Relaxed structures from a DFT study of an extra Cl atom in amorphous MoN

They can include metastable forms, forms that only their symmetry keeps from distorting, and reference structures, such as a clean host or a free molecule. Many lattices were held, and may come from another functional. Learned potentials proposed many of the starting structures, and made any amorphous part.

A cell of the glass with one added Cl atom (1 Cl, 56 Mo and 56 N atoms), relaxed in r2SCAN:
113
Lattice="10.9723 0.0821 -0.1936 0.0798 10.902 0.2271 -0.1949 0.2266 11.0005" pbc="T T T"
Mo 1.168 3.629 0.119
N 8.779 8.332 0.112
N 2.253 5.427 0.164
N 4.15 10.915 0.201
N 10.284 4.477 0.27
Mo 5.851 9.818 0.403
Mo 8.385 3.769 0.584
N 1.072 7.597 0.568
N 0.783 10.142 0.636
Mo 4.784 1.793 0.651
Mo 9.066 0.803 0.859
N 7.413 10.902 1.044
Mo 3.084 6.998 1.187
N 4.138 3.606 1.332
N 4.556 8.505 1.303
Mo 1.263 0.967 1.401
Mo 0.589 5.927 1.582
N 6.494 6.76 1.652
N 1.293 2.968 1.981
N 9.741 6.735 2.003
Mo 8.984 8.65 2.038
Mo 5.323 5.123 2.108
Mo 1.267 8.895 2.104
N 3.106 1.051 2.268
Mo 3.609 10.01 2.333
N 10.529 0.973 2.362
N 5.783 2.041 2.376
Mo 2.683 4.561 2.369
N 8.776 4.018 2.481
Mo 7.954 5.862 2.671
Mo 6.731 0.377 2.772
Mo 6.129 8.352 2.761
N 3.891 6.269 3.019
N 10.705 9.14 3.205
Mo 6.941 3.393 3.351
N 7.785 9.411 3.443
Mo 9.526 2.445 3.481
N 0.943 5.477 3.595
Mo 1.636 2.046 3.772
N 2.581 8.993 3.826
Mo 9.359 10.755 3.779
Mo 4.344 1.54 3.936
N 6.385 5.298 3.918
Mo 10.626 7.202 3.89
N 3.197 3.398 3.99
Mo 2.381 6.939 4.164
N 8.883 6.241 4.511
N 5.772 10.883 4.658
N 1.302 0.385 4.847
N 5.853 8.169 4.804
Mo 8.134 8.063 4.895
N 5.816 2.492 5.021
N 0.087 2.665 4.988
Mo 4.246 9.531 5.012
N 8.352 3.473 5.057
Mo 4.977 6.236 5.086
Mo 7.777 1.511 5.167
Mo 1.587 4.282 5.18
Mo 0.936 9.245 5.266
N 10.103 8.283 5.608
Mo 10.62 0.864 5.732
N 3.111 5.657 5.685
Mo 4.192 3.472 5.847
Mo 7.525 5.399 5.762
N 8.887 10.771 5.854
Mo 9.967 3.862 6.235
N 0.18 5.373 6.213
Mo 2.71 0.903 6.315
Mo 5.245 0.874 6.276
N 5.665 4.69 6.332
N 2.67 9.471 6.429
N 2.36 2.917 6.673
Mo 2.718 7.474 6.789
Mo 6.027 8.14 6.82
N 5.217 9.911 7.141
Mo 0.287 7.138 7.177
Mo 9.695 9.44 7.297
N 8.684 4.937 7.366
Cl 7.162 2.009 7.576
N 10.534 0.243 7.699
N 7.824 8.526 7.701
Mo 1.309 4.366 7.797
N 10.711 3.136 7.938
Mo 5.489 5.861 7.882
N 4.392 7.554 7.955
Mo 1.445 9.872 8.068
Mo 7.879 6.539 8.233
N 1.868 6.247 8.305
N 2.453 0.823 8.373
Mo 3.674 2.506 8.52
Mo 4.297 10.64 8.839
N 0.16 8.41 8.877
Mo 9.746 4.647 9.124
Mo 10.133 1.614 9.231
N 2.237 3.62 9.459
N 2.796 9.329 9.524
Mo 7.765 9.362 9.532
N 6.275 10.754 9.495
N 4.726 5.864 9.73
N 5.231 2.812 9.847
N 7.894 5.307 9.947
Mo 0.71 6.619 9.896
Mo 4.208 7.986 9.941
Mo 6.746 1.543 10.083
N 9.056 10.962 10.141
N 8.55 2.447 10.281
N 6.144 8.26 10.346
Mo 10.327 9.31 10.302
Mo 3.782 4.319 10.418
N 0.702 1.852 10.488
Mo 2.108 11.092 10.48
Mo 6.348 6.262 10.82
Mo 9.112 6.634 10.922

A cell of the glass after its guest was taken out (56 Mo and 56 N atoms), relaxed in r2SCAN:
112
Lattice="10.9723 0.0821 -0.1936 0.0798 10.902 0.2271 -0.1949 0.2266 11.0005" pbc="T T T"
Mo 1.182 3.634 0.119
N 8.781 8.337 0.094
N 2.252 5.435 0.17
N 4.165 10.912 0.194
N 10.295 4.475 0.288
Mo 5.878 9.817 0.38
Mo 8.412 3.769 0.577
N 1.077 7.606 0.566
N 0.79 10.15 0.631
Mo 4.761 1.795 0.664
Mo 9.074 0.829 0.81
N 7.405 10.962 1.001
Mo 3.09 7.008 1.183
N 4.566 8.516 1.29
Mo 1.269 0.972 1.401
N 4.128 3.614 1.352
Mo 0.593 5.937 1.585
N 6.494 6.762 1.665
N 1.301 2.968 1.983
N 9.736 6.728 2.002
Mo 8.977 8.638 2.022
Mo 5.317 5.13 2.129
Mo 1.266 8.902 2.1
N 3.115 1.045 2.262
N 10.509 0.988 2.341
Mo 3.617 10.003 2.331
N 5.803 2.054 2.362
Mo 2.676 4.57 2.38
N 8.753 3.996 2.493
Mo 7.949 5.847 2.682
Mo 6.75 0.385 2.755
Mo 6.132 8.364 2.753
N 3.883 6.278 3.025
N 10.698 9.144 3.194
Mo 6.92 3.387 3.394
N 7.792 9.403 3.436
Mo 9.499 2.417 3.504
N 0.934 5.479 3.603
Mo 1.63 2.062 3.776
N 2.578 8.996 3.824
Mo 9.359 10.744 3.76
Mo 4.355 1.555 3.911
N 6.386 5.298 3.937
Mo 10.621 7.206 3.887
N 3.196 3.406 3.995
Mo 2.371 6.944 4.174
N 8.884 6.237 4.52
N 5.772 10.871 4.621
N 1.294 0.392 4.838
N 5.849 8.159 4.796
Mo 8.135 8.065 4.901
N 0.074 2.677 4.98
Mo 4.251 9.518 5
N 5.84 2.458 5.101
N 8.329 3.429 5.105
Mo 4.971 6.233 5.095
Mo 7.753 1.462 5.181
Mo 1.58 4.292 5.185
Mo 0.94 9.248 5.262
N 10.112 8.28 5.605
Mo 10.603 0.854 5.723
N 3.107 5.66 5.687
Mo 4.205 3.466 5.841
Mo 7.526 5.389 5.771
N 8.872 10.751 5.856
Mo 5.177 0.833 6.246
N 0.158 5.352 6.232
Mo 2.694 0.912 6.318
Mo 9.952 3.831 6.27
N 5.664 4.687 6.345
N 2.669 9.468 6.423
N 2.384 2.932 6.677
Mo 2.721 7.474 6.795
Mo 6.023 8.121 6.817
N 5.217 9.891 7.138
Mo 0.292 7.125 7.17
Mo 9.706 9.434 7.294
N 8.648 4.878 7.392
N 7.834 8.504 7.679
Mo 1.314 4.357 7.806
Mo 5.491 5.855 7.894
N 10.63 11.139 7.92
N 10.733 3.139 7.971
N 4.392 7.546 7.963
Mo 1.462 9.873 8.07
Mo 7.874 6.52 8.235
N 1.864 6.239 8.309
N 2.473 0.84 8.378
Mo 3.715 2.509 8.513
Mo 4.315 10.653 8.841
N 0.17 8.411 8.868
Mo 9.721 4.622 9.149
Mo 10.128 1.59 9.22
N 6.313 10.809 9.434
N 2.26 3.635 9.463
N 2.81 9.342 9.527
Mo 7.767 9.366 9.506
N 4.723 5.878 9.741
N 5.254 2.884 9.863
Mo 0.709 6.626 9.901
N 7.893 5.312 9.961
Mo 4.211 7.99 9.953
Mo 6.71 1.588 10.063
N 9.056 10.949 10.133
N 8.51 2.471 10.185
Mo 10.333 9.314 10.296
Mo 3.793 4.322 10.436
N 6.154 8.264 10.35
N 0.693 1.865 10.493
Mo 2.12 11.106 10.478
Mo 6.344 6.263 10.834
Mo 9.119 6.635 10.922

A cell of the glass after its guest was taken out (56 Mo and 56 N atoms), relaxed in r2SCAN:
112
Lattice="10.9723 0.0821 -0.1936 0.0798 10.902 0.2271 -0.1949 0.2266 11.0005" pbc="T T T"
N 8.821 8.325 0.058
N 2.14 5.376 0.233
N 10.377 4.638 0.308
Mo 8.682 3.608 0.426
Mo 5.827 9.769 0.425
N 1.081 7.64 0.524
N 0.827 10.141 0.585
Mo 9.082 0.664 0.738
Mo 4.553 1.65 0.99
Mo 3.093 6.955 1.189
N 7.62 10.353 1.151
Mo 1.224 0.982 1.344
N 4.601 8.384 1.309
N 4.135 3.646 1.458
Mo 0.591 6.009 1.623
N 6.569 6.693 1.663
N 1.137 2.999 1.997
N 9.668 6.786 1.989
Mo 8.87 8.764 2.014
N 6.093 2.062 2.118
Mo 1.285 8.912 2.085
Mo 5.3 5.152 2.206
Mo 3.767 10.114 2.191
N 10.462 0.85 2.261
N 3.003 1.14 2.322
N 8.692 3.838 2.425
Mo 2.612 4.611 2.401
Mo 6.615 0.184 2.63
Mo 7.972 5.707 2.654
Mo 6.119 8.27 2.819
N 3.862 6.272 3.043
N 10.656 9.187 3.146
Mo 9.745 2.447 3.26
Mo 6.923 3.23 3.438
N 7.742 9.424 3.549
N 0.931 5.529 3.62
Mo 1.705 2.091 3.746
N 2.617 9.044 3.731
Mo 4.516 1.515 3.769
Mo 10.59 7.242 3.848
Mo 9.363 10.79 3.818
N 6.424 5.146 3.963
N 3.194 3.447 4.055
Mo 2.364 6.992 4.19
N 8.91 6.167 4.486
N 5.775 10.927 4.671
N 1.368 0.442 4.753
N 5.839 8.186 4.833
N 0.087 2.837 4.868
Mo 8.107 7.959 4.91
N 5.793 2.57 5.01
Mo 4.244 9.582 4.96
Mo 5.042 6.269 5.056
Mo 1.603 4.341 5.241
Mo 0.953 9.299 5.176
N 10.061 8.377 5.539
Mo 7.984 1.893 5.554
Mo 10.723 1.008 5.699
N 3.174 5.725 5.686
Mo 7.604 5.308 5.76
Mo 4.194 3.519 5.928
N 8.918 11.043 5.854
Mo 2.758 0.905 6.24
Mo 10.05 3.78 6.233
N 0.165 5.434 6.221
Mo 5.465 0.971 6.316
N 5.697 4.728 6.35
N 2.702 9.554 6.377
N 2.318 2.922 6.639
Mo 2.732 7.558 6.743
Mo 6.087 8.217 6.844
Mo 0.295 7.239 7.095
N 5.295 9.988 7.109
Mo 9.718 9.587 7.231
N 7.135 1.905 7.306
N 8.712 4.943 7.337
N 10.58 0.371 7.675
N 7.922 8.524 7.681
Mo 1.299 4.42 7.819
Mo 5.495 5.881 7.895
N 4.439 7.574 7.893
N 10.732 3.185 8.02
Mo 1.437 9.939 8.005
N 2.557 0.858 8.323
N 1.858 6.346 8.269
Mo 7.869 6.524 8.252
Mo 3.695 2.537 8.42
N 0.138 8.463 8.772
Mo 4.396 10.653 8.815
Mo 6.319 1.809 9.033
Mo 9.807 4.738 9.08
Mo 9.923 1.78 9.315
N 2.337 3.717 9.44
N 2.834 9.329 9.422
Mo 7.79 9.378 9.514
N 6.326 10.828 9.601
N 4.717 5.854 9.735
Mo 0.69 6.63 9.847
N 7.92 5.235 9.931
Mo 4.25 7.998 9.879
N 5.035 2.868 10.097
N 9.162 10.897 10.083
N 8.05 2.245 10.277
N 6.177 8.225 10.344
Mo 10.382 9.268 10.273
N 0.745 1.821 10.401
Mo 2.148 11.106 10.432
Mo 3.799 4.358 10.55
Mo 6.397 6.202 10.821
Mo 9.087 6.654 10.891
Mo 0.895 3.727 11.035
N 3.982 11.11 11.13

A cell of the glass after its guest was taken out (56 Mo and 56 N atoms), relaxed in r2SCAN:
112
Lattice="10.9723 0.0821 -0.1936 0.0798 10.902 0.2271 -0.1949 0.2266 11.0005" pbc="T T T"
N 4.147 0.089 -0.011
Mo 1.111 3.592 0.093
N 8.904 8.43 0.086
N 2.095 5.434 0.163
N 10.341 4.645 0.312
Mo 8.487 3.698 0.447
Mo 5.85 9.768 0.398
Mo 8.951 0.853 0.531
N 1.03 7.654 0.505
Mo 5.785 2.891 0.611
N 0.699 10.14 0.67
N 4.41 8.439 1.144
Mo 3.04 6.862 1.224
N 7.577 10.456 1.204
Mo 1.17 0.916 1.465
N 4.107 3.696 1.463
Mo 0.536 6.006 1.599
N 6.683 6.724 1.571
N 9.559 6.896 1.992
Mo 8.064 8.547 1.993
N 10.218 0.992 2.122
N 1.11 2.976 2.061
Mo 5.39 5.193 2.129
Mo 1.372 8.911 2.091
Mo 3.74 10.207 2.114
N 5.87 1.753 2.282
N 8.759 3.886 2.432
N 2.905 1.051 2.451
Mo 2.606 4.526 2.464
Mo 7.983 5.674 2.684
Mo 5.659 8.061 2.74
Mo 6.528 10.749 2.952
N 3.896 6.219 3.052
N 10.8 9.215 3.126
Mo 9.754 2.514 3.339
Mo 6.963 3.086 3.325
N 0.87 5.518 3.601
N 2.646 9.017 3.725
N 8.008 9.59 3.743
Mo 4.432 1.423 3.843
Mo 1.74 2.101 3.818
Mo 10.591 7.262 3.792
Mo 9.621 10.679 3.836
N 6.444 4.982 3.929
N 3.287 3.406 4.04
Mo 2.331 6.954 4.159
N 8.937 6.135 4.484
N 1.3 0.441 4.81
N 5.856 8.16 4.782
N 5.782 10.874 4.796
Mo 8.098 7.918 4.882
N 5.858 2.498 4.973
N 0.096 2.812 4.962
Mo 5.033 6.215 4.982
Mo 4.224 9.586 4.983
Mo 1.629 4.332 5.173
Mo 0.965 9.261 5.162
Mo 7.967 1.82 5.48
N 10.084 8.328 5.488
N 3.151 5.717 5.649
Mo 7.565 5.289 5.73
Mo 10.689 0.979 5.763
N 8.938 11.001 5.842
Mo 4.224 3.482 5.884
Mo 2.708 0.863 6.303
Mo 5.403 0.936 6.319
N 0.17 5.319 6.272
Mo 9.978 3.722 6.36
N 5.681 4.703 6.361
N 2.72 9.489 6.381
N 2.325 2.903 6.644
Mo 2.836 7.489 6.772
Mo 6.044 8.21 6.779
Mo 0.322 7.16 7.046
Mo 9.724 9.476 7.205
N 5.267 9.98 7.217
N 7.137 1.834 7.281
N 8.725 4.902 7.349
N 7.843 8.58 7.645
Mo 1.317 4.348 7.84
Mo 5.513 5.946 7.85
N 4.44 7.655 7.944
N 10.716 11.103 7.899
Mo 1.529 9.894 8.035
N 10.781 3.03 8.059
N 1.854 6.285 8.237
Mo 7.925 6.567 8.171
N 2.573 0.875 8.439
Mo 3.681 2.567 8.351
N 0.183 8.432 8.719
Mo 6.268 1.847 8.914
Mo 4.41 10.714 8.897
Mo 9.83 4.596 9.131
Mo 10.471 1.496 9.299
N 2.373 3.675 9.5
N 2.837 9.296 9.472
Mo 7.837 9.417 9.486
N 5.153 3.354 9.597
N 4.692 6.033 9.701
N 6.355 10.863 9.658
Mo 0.665 6.654 9.826
N 8.006 5.318 9.876
Mo 4.238 8.027 9.966
N 9.148 11.031 10.023
Mo 10.407 9.305 10.195
N 6.21 8.256 10.274
Mo 2.15 10.997 10.538
N 1.084 1.865 10.612
Mo 3.761 4.553 10.553
Mo 6.419 6.179 10.737
N 7.326 2.259 10.803
Mo 9.121 6.724 10.858

A cell of the glass after its guest was taken out (56 Mo and 56 N atoms), relaxed in r2SCAN:
112
Lattice="10.9723 0.0821 -0.1936 0.0798 10.902 0.2271 -0.1949 0.2266 11.0005" pbc="T T T"
N 7.236 1.992 -0.07
N 4.163 0.308 0.002
N 8.936 8.431 0.093
N 2.051 5.36 0.245
N 1.229 7.685 0.448
Mo 5.878 9.816 0.422
Mo 8.873 0.945 0.547
Mo 5.204 1.943 0.525
Mo 8.24 3.647 0.523
N 0.545 10.206 0.758
Mo 3.146 6.879 1.126
N 4.439 8.499 1.074
N 7.683 10.423 1.279
N 4.231 3.552 1.366
Mo 1.105 0.939 1.527
Mo 0.649 6.105 1.648
N 6.759 6.787 1.605
Mo 5.432 5.093 1.973
N 9.65 6.926 2.011
Mo 8.067 8.531 1.99
Mo 1.436 8.938 2.033
N 10.15 1.068 2.149
N 1.063 3.079 2.094
Mo 3.67 10.23 2.09
N 5.934 1.786 2.365
N 8.842 3.862 2.363
Mo 2.698 4.535 2.383
N 2.862 1.08 2.479
Mo 8.061 5.67 2.669
Mo 5.608 8.059 2.728
N 4.021 6.3 2.983
Mo 6.513 10.771 2.95
N 10.881 9.277 3.154
Mo 7.015 3.175 3.335
Mo 9.736 2.518 3.464
N 0.971 5.573 3.613
N 2.65 9.057 3.739
N 8.021 9.624 3.727
Mo 1.728 2.195 3.828
Mo 10.639 7.311 3.811
Mo 4.438 1.476 3.883
N 6.442 5.068 3.864
Mo 9.663 10.697 3.895
N 3.306 3.478 4.029
Mo 2.394 7.012 4.138
N 9.008 6.161 4.465
N 1.294 0.498 4.832
N 5.866 8.176 4.765
N 5.789 10.883 4.803
Mo 5.058 6.237 4.948
Mo 8.136 7.945 4.857
N 5.902 2.512 4.977
N 0.113 2.837 5.036
Mo 4.229 9.627 4.995
Mo 1.657 4.386 5.208
Mo 0.983 9.304 5.193
Mo 7.976 1.855 5.486
N 10.091 8.371 5.507
Mo 7.547 5.383 5.631
N 3.195 5.75 5.628
Mo 10.708 0.998 5.824
Mo 4.259 3.48 5.869
N 8.952 11.026 5.887
N 0.128 5.345 6.249
Mo 2.715 0.876 6.323
Mo 5.424 0.958 6.313
N 5.696 4.727 6.338
Mo 9.939 3.761 6.424
N 2.736 9.524 6.4
N 2.356 2.934 6.639
Mo 2.776 7.515 6.734
Mo 6.062 8.245 6.761
Mo 0.293 7.153 7.091
Mo 9.735 9.499 7.245
N 5.269 9.999 7.221
N 7.157 1.865 7.288
N 8.565 4.886 7.297
N 7.83 8.606 7.685
Mo 1.255 4.378 7.832
Mo 5.551 5.964 7.824
N 4.431 7.643 7.874
N 10.754 11.119 7.954
N 10.795 2.977 8.063
Mo 1.545 9.892 8.088
N 1.819 6.29 8.249
Mo 7.922 6.581 8.206
Mo 3.588 2.589 8.38
N 2.528 0.859 8.462
N 0.19 8.436 8.748
Mo 6.263 1.88 8.918
Mo 4.409 10.767 8.873
Mo 9.741 4.561 8.98
Mo 10.543 1.484 9.421
N 2.296 3.75 9.495
N 2.912 9.353 9.519
Mo 7.853 9.462 9.506
N 5.128 3.299 9.626
N 4.752 5.959 9.676
N 6.362 10.89 9.669
Mo 0.619 6.608 9.884
Mo 4.313 8.018 9.859
N 8.082 5.391 9.994
N 9.117 11.121 10.047
Mo 10.416 9.381 10.181
N 6.237 8.298 10.272
Mo 3.795 4.45 10.502
N 9.787 3.268 10.59
Mo 2.042 10.936 10.586
N 1.243 1.881 10.743
Mo 6.409 6.22 10.749
Mo 9.224 6.751 10.93
Mo 0.8 3.801 11.05

A cell of the glass after its guest was taken out (56 Mo and 56 N atoms), relaxed in r2SCAN:
112
Lattice="10.9723 0.0821 -0.1936 0.0798 10.902 0.2271 -0.1949 0.2266 11.0005" pbc="T T T"
N 4.106 0.086 -0.009
Mo 9.39 6.555 -0.026
Mo 1.008 3.497 0.108
N 8.894 8.451 0.106
N 2.037 5.307 0.284
Mo 5.849 9.8 0.4
Mo 8.951 0.961 0.451
Mo 8.21 3.747 0.524
N 1.201 7.652 0.484
Mo 5.759 2.792 0.6
N 0.588 10.124 0.791
N 4.401 8.463 1.128
Mo 3.101 6.83 1.181
N 7.608 10.521 1.252
N 4.104 3.657 1.444
Mo 1.074 0.912 1.518
N 6.73 6.825 1.637
Mo 0.593 6.083 1.672
Mo 5.444 5.151 2.009
Mo 8.012 8.57 1.971
N 10.091 1.088 2.135
N 1.093 3.056 2.071
N 9.629 6.957 2.054
Mo 1.454 8.89 2.104
Mo 3.717 10.271 2.107
N 5.874 1.762 2.346
N 8.792 3.82 2.374
N 2.837 1.065 2.487
Mo 2.644 4.529 2.469
Mo 8.084 5.7 2.648
Mo 5.603 8.137 2.754
N 3.996 6.277 3.029
Mo 6.525 10.74 2.995
N 10.889 9.215 3.165
Mo 6.952 3.189 3.37
Mo 9.568 2.436 3.634
N 0.94 5.542 3.649
N 8.076 9.596 3.715
Mo 1.65 2.152 3.841
Mo 10.649 7.264 3.845
N 2.718 9.013 3.752
Mo 4.385 1.437 3.881
N 6.444 5.133 3.864
Mo 9.708 10.668 3.886
N 3.269 3.389 4.059
Mo 2.401 6.97 4.187
N 8.986 6.149 4.478
N 1.244 0.443 4.835
N 5.891 8.171 4.798
Mo 8.139 7.921 4.889
N 5.898 10.962 4.862
N 5.756 2.529 5.013
Mo 5.053 6.238 4.99
N 0.093 2.743 5.097
N 8.315 3.425 5.105
Mo 4.295 9.629 5.051
Mo 1.638 4.331 5.209
Mo 0.99 9.255 5.206
Mo 7.734 1.495 5.369
N 10.122 8.31 5.539
Mo 7.549 5.378 5.695
N 3.191 5.693 5.665
Mo 10.659 0.926 5.842
Mo 4.195 3.524 5.941
N 8.951 10.858 5.924
Mo 2.663 0.856 6.333
N 0.157 5.267 6.312
Mo 5.271 0.952 6.385
Mo 9.897 3.759 6.366
N 5.696 4.735 6.35
N 2.735 9.486 6.41
N 2.296 2.893 6.674
Mo 2.81 7.484 6.784
Mo 6.053 8.213 6.795
Mo 0.319 7.101 7.115
N 5.259 9.983 7.25
Mo 9.729 9.413 7.269
N 8.604 4.932 7.373
N 7.815 8.615 7.696
Mo 1.311 4.353 7.901
Mo 5.534 5.953 7.861
N 4.439 7.638 7.945
N 10.709 11.071 7.973
N 10.75 3.063 8.058
Mo 1.515 9.866 8.087
Mo 7.953 6.617 8.217
N 1.864 6.262 8.301
Mo 3.583 2.536 8.371
N 2.49 0.824 8.481
Mo 6.198 1.835 8.782
N 0.214 8.372 8.775
Mo 4.348 10.7 8.925
Mo 9.751 4.617 9.039
Mo 10.409 1.507 9.397
N 2.837 9.265 9.496
Mo 7.83 9.465 9.51
N 5.119 3.26 9.585
N 2.31 3.636 9.586
N 6.308 10.93 9.645
N 4.758 6.002 9.724
Mo 0.613 6.551 9.91
N 8.067 5.419 9.992
Mo 4.255 8.02 9.953
N 9.164 10.988 10.038
Mo 10.438 9.281 10.226
N 6.226 8.3 10.281
Mo 3.782 4.527 10.538
N 9.825 3.263 10.605
Mo 2.075 10.908 10.617
N 1.137 1.778 10.671
N 7.312 2.253 10.691
Mo 6.436 6.248 10.777

A cell of the glass with one added Cl atom (1 Cl, 56 Mo and 56 N atoms), relaxed in r2SCAN:
113
Lattice="10.7448 -0.1602 0.0032 -0.1584 11.0033 0.1257 0.0035 0.1262 10.7966" pbc="T T T"
N 1.971 3.916 0.132
N 4.236 9.122 0.194
Mo -0.032 8.625 0.333
Mo 5.853 5.512 0.392
N 2.057 0.114 0.662
N 10.309 2.393 0.696
N 5.626 3.577 0.711
Mo 7.989 7.189 0.74
N 7.74 1.966 0.805
N 7.838 5.117 0.816
N 1.944 8.325 0.827
Mo 8.586 10.067 0.949
N 4.795 0.206 1.208
Mo 3.687 3.87 1.23
N 4.056 6.021 1.192
Mo 0.204 0.722 1.266
Mo 5.974 9.524 1.45
Mo 5.832 1.81 1.614
N 0.884 5.777 1.714
Mo 0.778 3.77 1.767
N 6.195 7.523 1.82
Mo 3.2 9.677 1.83
N 9.285 8.399 1.999
Mo 2.784 1.254 2.322
N 9.216 0.113 2.446
Mo 9 2.314 2.452
Mo 2.591 6.482 2.462
Mo 10.346 6.783 2.727
Mo 8.127 5.04 2.76
N 1.082 0.176 3.037
N 4.211 2.605 2.961
Mo 5.321 6.096 3.097
N 7.035 1.777 3.229
N 3.127 8.325 3.234
Mo 7.561 7.836 3.329
Mo 10.264 9.557 3.493
Mo 7.25 10.763 3.57
N 1.094 3.838 3.825
Mo 3.036 3.997 3.792
N 3.457 10.887 3.757
Mo 0.501 1.948 3.925
N 6.472 4.628 3.89
Mo 5.234 1.074 4.159
N 3.569 5.917 4.247
N 8.88 6.351 4.321
Mo 10.103 4.488 4.394
Mo 4.664 9.397 4.417
N 0.6 6.282 4.495
N 5.814 7.628 4.464
N 8.461 9.268 4.544
N 9.432 2.461 4.556
Mo 7.497 3.082 4.724
Mo 2.097 7.56 4.854
Mo 1.95 0.133 4.969
N 0.955 9.282 5.005
Mo 7.033 6.162 5.186
N 6.243 10.539 5.292
Mo 10.273 7.601 5.379
N 5.715 2.48 5.558
N 3.046 3.507 5.842
N 0.954 1.739 5.94
N 3.51 0.859 6.039
N 3.699 8.376 6.038
Mo 3.594 5.362 6.194
Mo 9.683 1.136 6.302
N 10.39 4.375 6.522
N 5.466 5.73 6.48
N 8.107 2.525 6.646
Mo 7.811 9.505 6.611
Mo 6.729 0.993 6.654
Mo 5.528 7.823 6.734
N 1.006 7.442 6.805
Mo 4.124 10.195 6.921
Mo 4.449 2.373 7.017
Mo 1.347 3.537 6.966
N 9.354 8.209 7.2
Mo 0.52 9.464 7.186
Cl 7.937 5.48 7.278
N 8.351 0.22 7.616
N 6.002 9.745 7.595
Mo 2.141 0.763 7.659
Mo 2.848 7.404 7.841
N 0.094 0.504 7.909
Mo 0.53 5.785 7.934
N 2.493 9.624 7.951
Mo 9.2 3.478 8.062
N 4.306 4.054 8.176
N 5.889 1.469 8.525
Mo 5.151 5.877 8.549
N 1.8 2.655 8.651
Mo 9.357 9.88 8.699
N 4.702 7.871 8.813
Mo 8.903 6.994 8.878
Mo 2.666 4.709 9.15
N 3.379 0.593 9.242
Mo 10.694 1.806 9.28
N 7.497 3.388 9.261
N 9.702 5.155 9.305
Mo 6.649 8.736 9.255
N 0.49 9.241 9.3
Mo 5.498 3.191 9.571
N 1.799 6.599 9.566
Mo 7.81 1.406 9.664
N 6.95 6.743 9.72
Mo 5.134 0.229 10.033
Mo 2.255 9.865 10.016
N 8.65 8.616 10.115
N 9.554 0.352 10.163
Mo 3.48 7.412 10.374
Mo 2.5 2.055 10.533
N 6.848 10.438 10.499
Mo 0.174 6.157 10.649
Mo 8.847 3.662 10.791

A cell of the glass after its guest was taken out (56 Mo and 56 N atoms), relaxed in r2SCAN:
112
Lattice="10.7448 -0.1602 0.0032 -0.1584 11.0033 0.1257 0.0035 0.1262 10.7966" pbc="T T T"
N 1.853 3.91 0.104
N 4.196 9.097 0.199
Mo -0.059 8.616 0.26
Mo 5.791 5.526 0.449
N 2.017 0.131 0.654
N 10.246 2.448 0.715
N 5.557 3.592 0.685
Mo 7.979 7.192 0.687
N 7.684 2.009 0.793
N 7.768 5.108 0.832
N 1.886 8.433 0.791
Mo 8.592 10.047 0.94
N 4.802 0.18 1.104
Mo 3.586 3.711 1.157
Mo 0.176 0.775 1.256
N 4.027 5.975 1.319
Mo 5.971 9.509 1.448
Mo 5.749 1.829 1.592
N 0.933 5.834 1.597
Mo 0.702 3.824 1.788
N 6.23 7.517 1.829
Mo 3.179 9.683 1.833
N 9.315 8.396 2.002
Mo 2.759 1.253 2.315
N 9.159 0.136 2.414
Mo 8.943 2.333 2.451
Mo 8.167 5.068 2.747
Mo 2.537 6.315 2.651
Mo 10.36 6.759 2.655
N 1.032 0.163 3.022
N 4.195 2.626 2.978
N 6.956 1.795 3.221
Mo 5.407 6.157 3.196
N 3.173 8.217 3.202
Mo 7.614 7.843 3.329
Mo 7.189 10.768 3.544
Mo 10.215 9.544 3.56
N 3.45 10.848 3.711
N 1.113 3.783 3.836
Mo 0.453 1.914 3.906
Mo 3.073 3.99 3.872
N 6.527 4.648 3.912
Mo 5.195 1.049 4.178
N 0.794 6.305 4.315
Mo 10.131 4.514 4.413
N 3.753 5.872 4.425
N 8.96 6.34 4.394
Mo 4.663 9.34 4.402
N 8.382 9.325 4.534
N 9.436 2.514 4.566
N 5.941 7.625 4.563
Mo 7.496 3.074 4.743
Mo 1.969 0.126 4.926
Mo 2.287 7.578 4.957
N 1.033 9.258 4.958
Mo 7.167 6.096 5.252
Mo 10.409 7.559 5.338
N 6.199 10.517 5.296
N 5.705 2.463 5.559
N 0.989 1.75 5.896
N 3.01 3.526 5.892
N 3.551 0.845 6.009
N 3.84 8.313 6.109
Mo 9.709 1.174 6.276
Mo 3.808 5.285 6.365
N 10.32 4.458 6.514
N 8.08 2.549 6.649
Mo 7.802 9.472 6.598
Mo 6.728 0.973 6.659
N 5.797 5.656 6.681
N 1.086 7.459 6.832
Mo 5.654 7.765 6.815
Mo 4.137 10.175 6.888
Mo 4.424 2.428 7.019
Mo 1.266 3.565 6.951
N 9.394 8.212 7.092
Mo 0.563 9.494 7.144
N 8.375 0.203 7.558
Mo 2.186 0.794 7.638
N 5.986 9.774 7.633
N 0.128 0.5 7.841
Mo 2.927 7.301 7.867
N 2.527 9.66 7.936
Mo 9.141 3.552 8.033
Mo 0.449 5.859 7.958
N 4.301 4.116 8.214
N 5.904 1.447 8.516
N 1.73 2.67 8.61
Mo 5.222 5.906 8.647
Mo 8.741 7.015 8.692
Mo 9.366 9.873 8.684
N 4.666 7.851 8.932
Mo 10.604 1.799 9.215
N 7.457 3.424 9.225
Mo 2.62 4.724 9.163
N 9.525 5.223 9.19
N 3.387 0.709 9.287
Mo 6.637 8.773 9.298
N 0.512 9.265 9.26
Mo 5.473 3.162 9.548
N 1.779 6.597 9.589
Mo 7.799 1.438 9.671
N 6.917 6.732 9.715
Mo 5.143 0.074 9.924
N 8.632 8.558 10.036
Mo 2.297 9.915 10.004
N 9.542 0.358 10.153
Mo 2.328 2.052 10.502
Mo 3.42 7.376 10.481
Mo 0.059 6.165 10.562
N 6.902 10.458 10.55
Mo 8.798 3.699 10.765
